Relaxed structures: P2/c InNbO4(010) on I-42d CuBS2(101)

2 cells of InNbO4(010) on 2 of CuBS2(101), with [100] along [010]; the film is strained by +2.9% and −0.3% in the plane and −1.4% along its normal. The learned potential PET-MAD placed the film on the substrate, for up to three pairs of terminations. DFT then relaxed up to 6 Å on each side of the interface, with the rest of the substrate held and the rest of the film rigid, and the same atoms of each slab alone.

The interface (20 B, 20 Cu, 16 In, 16 Nb, 64 O and 40 S atoms), relaxed in r2SCAN+rVV10:
176
Lattice="4.9743 0 0 0 10.2938 0 0 0 57.6" pbc="T T F"
S 1.211 3.147 6.921
S 3.699 8.294 6.921
S 3.466 1.064 7.55
S 0.979 6.211 7.55
B 0.268 4.503 7.738
B 2.755 9.65 7.738
B 2.464 2.561 8.226
B 4.951 7.708 8.226
S 3.653 4.152 8.568
S 1.166 9.299 8.568
Cu 4.912 0.728 9.296
Cu 2.424 5.875 9.296
S 1.515 2.241 9.884
S 4.003 7.388 9.884
Cu 0.007 3.855 10.377
Cu 2.494 9.002 10.377
S 3.728 0.425 11.191
S 1.241 5.572 11.191
B 2.484 1.873 11.509
B 4.971 7.02 11.509
S 3.468 3.468 12.045
S 0.981 8.615 12.045
B 2.487 5.055 12.589
B 0 10.202 12.589
S 1.244 1.368 12.903
S 3.731 6.515 12.903
Cu 0 3.083 13.678
Cu 2.487 8.229 13.678
S 1.507 4.67 14.223
S 3.994 9.817 14.223
Cu 2.487 1.11 14.767
Cu 0 6.257 14.767
S 3.731 2.824 15.541
S 1.244 7.971 15.541
B 2.487 4.284 15.856
B 0 9.431 15.856
S 0.981 0.725 16.4
S 3.468 5.872 16.4
B 0 2.312 16.944
B 2.487 7.459 16.944
S 1.244 3.772 17.259
S 3.731 8.919 17.259
Cu 2.487 0.339 18.033
Cu 0 5.486 18.033
S 3.994 1.927 18.577
S 1.507 7.073 18.577
Cu 2.487 3.514 19.122
Cu 0 8.661 19.122
S 1.244 0.081 19.896
S 3.731 5.228 19.896
B 0 1.541 20.211
B 2.487 6.688 20.211
S 0.981 3.128 20.755
S 3.468 8.275 20.755
B 0 4.716 21.299
B 2.487 9.863 21.299
S 3.731 1.029 21.614
S 1.244 6.176 21.614
Cu 2.487 2.743 22.388
Cu 0 7.89 22.388
S 3.987 4.345 22.917
S 1.51 9.462 22.958
Cu 4.926 0.715 23.502
Cu 2.465 5.903 23.481
S 1.19 2.47 24.174
S 3.741 7.601 24.252
B 4.957 3.943 24.544
B 2.497 9.057 24.598
S 1.029 5.472 25.144
S 3.433 0.368 25.152
B 2.4 2.014 25.577
B 4.959 7.029 25.657
S 3.648 3.469 25.895
S 1.225 8.538 26.034
Cu 0.165 0.175 26.519
Cu 2.186 5.077 27.057
S 4.044 6.492 27.233
S 1.683 1.635 27.286
Cu 4.908 2.848 27.645
Cu 2.675 8.216 27.621
O 1.53 5.102 29.027
O 3.842 3.352 29.212
O 3.668 8.585 29.241
O 1.116 10.129 29.385
In 0.084 6.776 29.526
In 0.076 1.581 29.874
Nb 2.606 4.23 30.302
Nb 2.423 9.353 30.406
O 3.676 5.819 30.797
O 1.421 7.688 30.827
O 3.514 0.676 30.861
O 1.517 2.666 30.857
O 1.519 5.162 31.937
O 3.667 3.212 31.988
O 3.544 8.39 32.024
O 1.43 0.081 32.056
Nb 2.562 1.662 32.495
Nb 2.546 6.765 32.454
In 0.086 4.219 33.2
In 0.035 9.336 33.231
O 3.833 0.842 33.618
O 1.265 2.449 33.619
O 3.839 5.979 33.585
O 1.248 7.545 33.588
O 3.838 3.414 34.937
O 1.259 4.992 34.934
O 3.838 8.561 34.937
O 1.259 10.139 34.934
In 0.061 1.63 35.311
In 0.061 6.777 35.311
Nb 2.547 4.204 36.07
Nb 2.547 9.351 36.07
O 3.601 0.668 36.53
O 1.495 2.59 36.533
O 3.601 5.815 36.53
O 1.495 7.737 36.533
O 1.493 0.018 37.696
O 3.601 3.241 37.698
O 1.493 5.165 37.696
O 3.601 8.388 37.698
Nb 2.546 1.63 38.159
Nb 2.546 6.777 38.159
In 0.059 4.203 38.919
In 0.059 9.35 38.919
O 3.839 0.842 39.293
O 1.259 2.419 39.294
O 3.839 5.989 39.293
O 1.259 7.566 39.294
O 3.838 3.414 40.641
O 1.259 4.992 40.638
O 3.838 8.561 40.641
O 1.259 10.139 40.638
In 0.061 1.63 41.015
In 0.061 6.777 41.015
Nb 2.547 4.204 41.774
Nb 2.547 9.351 41.774
O 3.601 0.668 42.234
O 1.495 2.59 42.237
O 3.601 5.815 42.234
O 1.495 7.737 42.237
O 1.493 0.018 43.4
O 3.601 3.241 43.402
O 1.493 5.165 43.4
O 3.601 8.388 43.402
Nb 2.546 1.63 43.863
Nb 2.546 6.777 43.863
In 0.059 4.203 44.623
In 0.059 9.35 44.623
O 3.839 0.842 44.997
O 1.259 2.419 44.998
O 3.839 5.989 44.997
O 1.259 7.566 44.998
O 3.843 3.411 46.323
O 1.254 4.996 46.32
O 3.843 8.558 46.323
O 1.254 10.143 46.32
In 0.061 1.629 46.729
In 0.061 6.776 46.729
Nb 2.547 4.205 47.432
Nb 2.547 9.352 47.432
O 3.611 0.633 47.932
O 1.484 2.624 47.936
O 3.611 5.78 47.932
O 1.484 7.771 47.936
O 1.472 0.078 49.074
O 3.614 3.183 49.078
O 1.472 5.225 49.074
O 3.614 8.329 49.078
Nb 2.536 1.635 49.644
Nb 2.536 6.782 49.644
In 0.051 4.212 50.115
In 0.051 9.359 50.115
O 3.731 0.647 50.693
O 1.343 2.622 50.691
O 3.731 5.794 50.693
O 1.343 7.769 50.691

The strained slab of P2/c InNbO4(010) alone (16 In, 16 Nb and 64 O atoms), relaxed in r2SCAN+rVV10:
96
Lattice="4.9743 0 0 0 10.2938 0 0 0 34.56" pbc="T T F"
O 1.354 0.041 6.555
O 3.736 3.222 6.554
O 1.354 5.188 6.555
O 3.736 8.368 6.554
In 0.058 1.632 7.124
In 0.058 6.779 7.124
Nb 2.545 4.205 7.607
Nb 2.545 9.351 7.607
O 3.626 0.607 8.18
O 1.466 2.655 8.181
O 3.626 5.753 8.18
O 1.466 7.802 8.181
O 1.48 0.053 9.307
O 3.613 3.207 9.306
O 1.48 5.2 9.307
O 3.613 8.354 9.306
Nb 2.547 1.63 9.806
Nb 2.547 6.777 9.806
In 0.059 4.203 10.517
In 0.059 9.35 10.517
O 3.836 0.836 10.924
O 1.258 2.425 10.925
O 3.836 5.982 10.924
O 1.258 7.571 10.925
O 1.258 4.992 12.247
O 1.258 10.139 12.247
O 3.837 3.413 12.25
O 3.837 8.56 12.25
In 0.061 1.629 12.624
In 0.061 6.776 12.624
Nb 2.546 4.203 13.383
Nb 2.546 9.35 13.383
O 3.6 0.667 13.843
O 1.494 2.589 13.845
O 3.6 5.814 13.843
O 1.494 7.736 13.845
O 1.492 0.018 15.009
O 3.6 3.24 15.011
O 1.492 5.164 15.009
O 3.6 8.387 15.011
Nb 2.546 1.629 15.472
Nb 2.546 6.776 15.472
In 0.059 4.202 16.232
In 0.059 9.349 16.232
O 3.838 0.841 16.606
O 1.258 2.418 16.607
O 3.838 5.988 16.606
O 1.258 7.565 16.607
O 3.837 3.413 17.954
O 1.258 4.992 17.951
O 3.837 8.56 17.954
O 1.258 10.139 17.951
In 0.061 1.629 18.328
In 0.061 6.776 18.328
Nb 2.546 4.203 19.087
Nb 2.546 9.35 19.087
O 3.6 0.667 19.547
O 1.494 2.589 19.55
O 3.6 5.814 19.547
O 1.494 7.736 19.55
O 1.492 0.018 20.713
O 3.6 3.24 20.715
O 1.492 5.164 20.713
O 3.6 8.387 20.715
Nb 2.546 1.629 21.176
Nb 2.546 6.776 21.176
In 0.059 4.202 21.936
In 0.059 9.349 21.936
O 3.838 0.841 22.31
O 1.258 2.418 22.312
O 3.838 5.988 22.31
O 1.258 7.565 22.312
O 3.842 3.411 23.636
O 1.254 4.995 23.633
O 3.842 8.557 23.636
O 1.254 10.142 23.633
In 0.06 1.628 24.042
In 0.06 6.775 24.042
Nb 2.547 4.204 24.745
Nb 2.547 9.351 24.745
O 3.611 0.632 25.245
O 1.484 2.623 25.249
O 3.611 5.779 25.245
O 1.484 7.77 25.249
O 1.471 0.077 26.387
O 3.613 3.182 26.391
O 1.471 5.224 26.387
O 3.613 8.329 26.391
Nb 2.536 1.634 26.957
Nb 2.536 6.781 26.957
In 0.051 4.211 27.428
In 0.051 9.358 27.428
O 3.73 0.646 28.006
O 1.343 2.622 28.004
O 3.73 5.793 28.006
O 1.343 7.769 28.004

The interface (20 B, 20 Cu, 16 In, 16 Nb, 64 O and 40 S atoms), relaxed in r2SCAN+rVV10:
176
Lattice="4.9743 0 0 0 10.2938 0 0 0 57.6" pbc="T T F"
S 4.327 5.088 6.902
S 1.839 10.235 6.902
Cu 2.574 3.954 7.053
Cu 0.087 9.101 7.053
Cu 0.241 1.209 7.874
Cu 2.728 6.356 7.874
S 1.191 3.138 8.423
S 3.678 8.284 8.423
B 4.929 4.648 8.669
B 2.442 9.795 8.669
S 3.47 1.075 9.24
S 0.982 6.222 9.24
B 2.497 2.661 9.801
B 0.01 7.808 9.801
S 3.721 4.126 10.111
S 1.234 9.273 10.111
Cu 4.962 0.695 10.883
Cu 2.475 5.842 10.883
S 1.515 2.265 11.427
S 4.002 7.412 11.427
Cu 0 3.853 11.97
Cu 2.487 9 11.97
S 3.731 0.42 12.745
S 1.244 5.567 12.745
B 2.487 1.881 13.059
B 0 7.027 13.059
S 3.468 3.468 13.603
S 0.981 8.615 13.603
B 2.487 5.055 14.148
B 0 10.202 14.148
S 1.244 1.368 14.462
S 3.731 6.515 14.462
Cu 0 3.083 15.236
Cu 2.487 8.229 15.236
S 1.507 4.67 15.781
S 3.994 9.817 15.781
Cu 2.487 1.11 16.325
Cu 0 6.257 16.325
S 3.731 2.824 17.1
S 1.244 7.971 17.1
B 2.487 4.284 17.414
B 0 9.431 17.414
S 0.981 0.725 17.958
S 3.468 5.872 17.958
B 0 2.312 18.503
B 2.487 7.459 18.503
S 1.244 3.772 18.817
S 3.731 8.919 18.817
Cu 2.487 0.339 19.591
Cu 0 5.486 19.591
S 3.994 1.927 20.136
S 1.507 7.073 20.136
Cu 2.487 3.514 20.68
Cu 0 8.661 20.68
S 1.244 0.081 21.455
S 3.731 5.228 21.455
B 0 1.541 21.769
B 2.487 6.688 21.769
S 0.981 3.128 22.313
S 3.468 8.275 22.313
B 4.97 4.708 22.839
B 2.479 9.88 22.863
S 1.219 6.189 23.147
S 3.734 1.024 23.204
Cu 2.456 2.716 24.003
Cu 4.939 7.889 24.022
S 4.014 4.297 24.452
S 1.473 9.54 24.474
Cu 2.494 5.835 24.931
Cu 4.873 0.787 25.172
S 3.559 7.587 25.761
S 1.249 2.467 25.891
B 0.083 4.011 26.072
B 2.407 9.214 26.134
B 0.198 7.223 26.489
S 1.031 5.569 26.61
S 3.437 0.331 26.886
S 1.057 8.606 27.336
B 2.511 2.062 27.397
S 3.731 3.632 27.401
O 2.135 2.061 28.716
O 0.416 6.01 29.316
O 2.953 7.518 29.311
O 4.969 0.728 29.472
In 4.008 9.235 29.628
In 4.207 4.39 29.71
Nb 1.362 1.488 30.385
Nb 1.654 6.787 30.406
O 0.49 3.209 30.83
O 2.662 5.099 30.842
O 2.531 10.25 30.778
O 0.526 8.358 30.862
O 2.634 2.536 31.901
O 0.549 5.732 32.034
O 0.496 0.628 32.086
O 2.649 7.707 32.077
Nb 1.596 4.132 32.471
Nb 1.562 9.3 32.486
In 4.011 1.603 33.233
In 4.088 6.712 33.244
O 0.304 3.345 33.602
O 2.893 4.915 33.604
O 0.287 8.507 33.625
O 2.866 10.097 33.601
O 0.287 0.79 34.949
O 0.287 5.937 34.949
O 2.866 2.369 34.953
O 2.866 7.516 34.953
In 4.064 4.153 35.326
In 4.064 9.3 35.326
Nb 1.575 1.579 36.085
Nb 1.575 6.726 36.085
O 0.523 3.193 36.548
O 2.629 5.115 36.546
O 0.523 8.34 36.548
O 2.629 10.262 36.546
O 0.521 0.618 37.711
O 2.629 2.542 37.713
O 0.521 5.765 37.711
O 2.629 7.689 37.713
Nb 1.575 4.153 38.174
Nb 1.575 9.3 38.174
In 4.062 1.58 38.934
In 4.062 6.727 38.934
O 0.287 3.364 39.31
O 2.867 4.941 39.308
O 0.287 8.511 39.31
O 2.867 10.088 39.308
O 0.287 0.79 40.654
O 2.866 2.369 40.657
O 0.287 5.937 40.654
O 2.866 7.516 40.657
In 4.064 4.153 41.031
In 4.064 9.3 41.031
Nb 1.575 1.579 41.79
Nb 1.575 6.726 41.79
O 2.629 5.115 42.25
O 2.629 10.262 42.25
O 0.523 3.193 42.252
O 0.523 8.34 42.252
O 0.521 0.618 43.416
O 2.629 2.542 43.417
O 0.521 5.765 43.416
O 2.629 7.689 43.417
Nb 1.575 4.153 43.879
Nb 1.575 9.3 43.879
In 4.062 1.58 44.639
In 4.062 6.727 44.639
O 0.287 3.364 45.014
O 2.867 4.941 45.013
O 0.287 8.511 45.014
O 2.867 10.088 45.013
O 0.283 0.787 46.335
O 2.871 2.372 46.339
O 0.283 5.934 46.335
O 2.871 7.519 46.339
In 4.063 4.154 46.744
In 4.063 9.301 46.744
Nb 1.576 1.578 47.447
Nb 1.576 6.725 47.447
O 2.64 0.003 47.948
O 2.64 5.15 47.948
O 0.512 3.159 47.951
O 0.512 8.306 47.951
O 0.5 0.558 49.089
O 2.642 2.6 49.094
O 0.5 5.705 49.089
O 2.642 7.747 49.094
Nb 1.565 4.148 49.659
Nb 1.565 9.295 49.659
In 4.054 1.571 50.13
In 4.054 6.718 50.13
O 0.372 3.161 50.707
O 2.759 5.136 50.709
O 0.372 8.307 50.707
O 2.759 10.283 50.709
